Relaxed surfaces of Si2Ni (Fm-3m)

Miller indices refer to the conventional cell with roughly a = 5.4 Å. A slab's termination, or an adsorbate's site, needn't be the most stable one. Unless it was free, the lattice is the bulk crystal's, which may come from another functional.

A (111) slab (5 Ni and 10 Si atoms), relaxed in r2SCAN:
15
Lattice="3.8074 0 0 -1.9037 3.2973 0 0 0 27.9692" pbc="T T F"
Si 1.904 1.099 7.098
Ni 0 0 7.807
Si 0 2.198 8.504
Si 0 0 10.088
Ni 0 2.198 10.87
Si 1.904 1.099 11.655
Si 0 2.198 13.196
Ni 1.904 1.099 13.985
Si 0 0 14.774
Si 1.904 1.099 16.314
Ni 0 0 17.099
Si 0 2.198 17.881
Si 0 0 19.466
Ni 0 2.198 20.163
Si 1.904 1.099 20.871

A (110) slab (8 Ni and 16 Si atoms), relaxed in r2SCAN:
24
Lattice="3.8074 0 0 0 5.3844 0 0 0 27.3058" pbc="T T F"
Ni 0 0 7.033
Si 1.904 1.432 6.979
Si 1.904 3.952 6.979
Si 0 1.348 8.834
Si 0 4.037 8.834
Ni 1.904 2.692 9.013
Ni 0 0 10.769
Si 1.904 1.339 10.824
Si 1.904 4.046 10.824
Si 0 1.347 12.676
Ni 1.904 2.692 12.748
Si 0 4.038 12.676
Ni 0 0 14.557
Si 1.904 1.345 14.63
Si 1.904 4.039 14.63
Si 0 1.354 16.481
Ni 1.904 2.692 16.536
Si 0 4.031 16.481
Ni 0 0 18.293
Si 1.904 1.344 18.472
Si 1.904 4.04 18.472
Si 0 1.26 20.327
Ni 1.904 2.692 20.273
Si 0 4.124 20.327

A (331) slab (10 Ni and 20 Si atoms), relaxed in r2SCAN:
30
Lattice="3.8074 0 0 1.9037 8.298 0 0 0 25.7151" pbc="T T F"
Si 1.904 1.188 7.099
Ni 1.904 8.209 7.445
Si 3.807 6.894 7.646
Si 3.807 4.471 8.171
Ni 1.904 3.114 8.487
Si 3.807 1.783 8.751
Si 1.904 7.385 9.492
Ni 3.807 6.107 9.919
Si 1.904 4.78 10.046
Si 1.904 2.217 10.617
Ni 3.807 0.913 10.976
Si 3.807 7.905 11.321
Si 3.807 5.219 11.99
Ni 1.904 3.894 12.235
Si 3.807 2.603 12.567
Si 3.807 0.017 13.148
Ni 3.807 7.024 13.481
Si 1.904 5.699 13.725
Si 1.904 3.013 14.394
Ni 3.807 1.707 14.739
Si 1.904 0.403 15.098
Si 3.807 6.138 15.669
Ni 1.904 4.811 15.796
Si 3.807 3.533 16.223
Si 3.807 0.837 16.964
Ni 3.807 7.804 17.228
Si 1.904 6.448 17.544
Si 1.904 4.025 18.07
Ni 3.807 2.709 18.27
Si 1.904 1.432 18.616

A (311) slab (10 Ni and 20 Si atoms), relaxed in r2SCAN:
30
Lattice="3.8074 0 0 -1.9037 6.3138 0 0 0 29.4029" pbc="T T F"
Si 1.901 1.592 7.097
Ni -0.003 5.587 7.545
Si -0.003 3.229 7.674
Si 1.901 5.024 8.574
Ni 1.901 2.749 9.162
Si 1.902 0.461 9.436
Si -0.003 2.202 10.278
Ni 1.901 6.215 10.691
Si 1.903 3.941 11.068
Si -0.003 5.677 11.873
Ni -0.002 3.393 12.314
Si 0 1.102 12.666
Si 1.902 2.845 13.505
Ni 1.903 0.551 13.892
Si 0.001 4.582 14.298
Si -0.001 0.01 15.105
Ni 1.904 4.041 15.511
Si 1.906 1.747 15.898
Si 0 3.49 16.736
Ni 0.002 1.198 17.089
Si 1.907 5.229 17.53
Si 1.905 0.651 18.335
Ni 0.002 4.69 18.712
Si 0.003 2.39 19.125
Si 1.905 4.131 19.967
Ni 1.906 1.842 20.241
Si 0.003 5.882 20.829
Si 0.003 1.363 21.729
Ni 1.907 5.319 21.858
Si 1.906 3 22.306
